Relaxed point defects in CaSc2O4 (Fd-3m)

Each is one defect in a periodic cell, named by the atoms that it adds and removes. Nearby atoms may have rearranged, and its site needn't be the most stable one. Unless it was free, the lattice is the bulk crystal's, which may come from another functional.

One interstitial He atom (Ca8HeO32Sc16), relaxed in PBEsol with the lattice free:
57
Lattice="-9.0308 0.0214 0.0213 -0.0214 9.0309 0.0213 0.0214 -0.0214 -9.0309" pbc="T T T"
Sc -4.459 0.006 -9.019
Sc -9.002 4.534 -8.984
Sc -6.74 6.796 -8.985
O -2.352 0.146 -8.883
O -4.331 2.125 -8.853
O -6.905 4.699 -8.82
O -8.854 6.648 -8.839
Ca -7.846 1.143 -7.879
Ca -3.348 5.64 -7.88
O -4.311 0.147 -6.905
O -2.352 2.105 -6.905
O -8.853 4.679 -6.871
O -6.886 6.647 -6.871
Sc -2.198 -0.007 -6.779
Sc -4.469 2.263 -6.75
Sc -6.74 4.535 -6.723
Sc -8.995 6.789 -6.729
O -6.585 2.421 -6.597
O -4.627 4.38 -6.596
O -2.074 6.91 -6.608
O -0.106 8.878 -6.609
Ca -1.094 3.385 -5.622
Ca -5.612 7.918 -5.601
O -2.055 8.859 -4.66
O -4.606 2.401 -4.649
O -6.586 4.381 -4.619
O -0.107 6.91 -4.64
Sc -8.968 0.014 -4.495
Sc -6.727 2.274 -4.483
Sc -4.48 4.522 -4.483
Sc -2.22 6.762 -4.496
O -6.863 0.168 -4.342
O -8.841 2.127 -4.342
O -2.373 4.658 -4.342
O -4.333 6.635 -4.341
Ca -3.284 1.077 -3.431
Ca -7.866 5.661 -3.346
O -8.841 0.169 -2.383
O -6.893 2.147 -2.363
O -4.354 4.688 -2.362
O -2.374 6.636 -2.382
Sc -6.727 0.028 -2.235
Sc -8.995 2.285 -2.225
He -4.48 2.276 -2.237
Sc -2.233 4.522 -2.235
Sc -4.491 6.789 -2.224
O -2.066 2.402 -2.108
O -0.119 4.381 -2.088
O -6.608 6.944 -2.067
O -4.629 8.892 -2.086
Ca -1.114 7.918 -1.104
Ca -5.676 3.47 -1.038
O -0.119 2.422 -0.13
O -2.097 4.381 -0.129
O -4.649 6.944 -0.108
O -6.608 8.922 -0.107
Sc -2.233 2.274 0.011
